Relaxed point defects in ScLuPd (C2/m)

Each is one defect in a periodic cell, named by the atoms that it adds and removes. Nearby atoms may have rearranged, and its site needn't be the most stable one. Unless it was free, the lattice is the bulk crystal's, which may come from another functional.

One interstitial H atom (HLu8Pd8Sc8), relaxed in r2SCAN with the lattice free:
25
Lattice="-2.5582 -4.4974 -7.312 -2.5582 4.4974 -7.312 10.3134 0 7.2816" pbc="T T T"
Sc 0.032 0.003 -10.978
Lu -3.226 0.003 -10.504
Pd -0.897 -1.584 -8.879
Pd 1.901 0.003 -8.879
Pd -0.897 1.591 -8.879
Sc 1.312 -2.245 -7.322
Sc 1.312 2.252 -7.322
Pd 0.041 0.003 -6.312
Lu 3.282 0.003 -6.018
Sc -1.637 -2.835 -5.929
Sc -1.637 2.842 -5.929
Lu 0.939 -1.712 -4.126
Lu 0.939 1.719 -4.126
H 2.591 0.003 -3.666
Lu 4.243 -1.712 -3.206
Lu 4.243 1.719 -3.206
Sc 6.818 -2.835 -1.404
Sc 6.818 2.842 -1.404
Lu 1.899 0.003 -1.315
Pd 5.141 0.003 -1.02
Sc 7.747 0.003 -0.025
Pd 6.079 -1.584 1.547
Pd 3.28 0.003 1.547
Pd 6.079 1.591 1.547
Lu 8.407 0.003 3.172
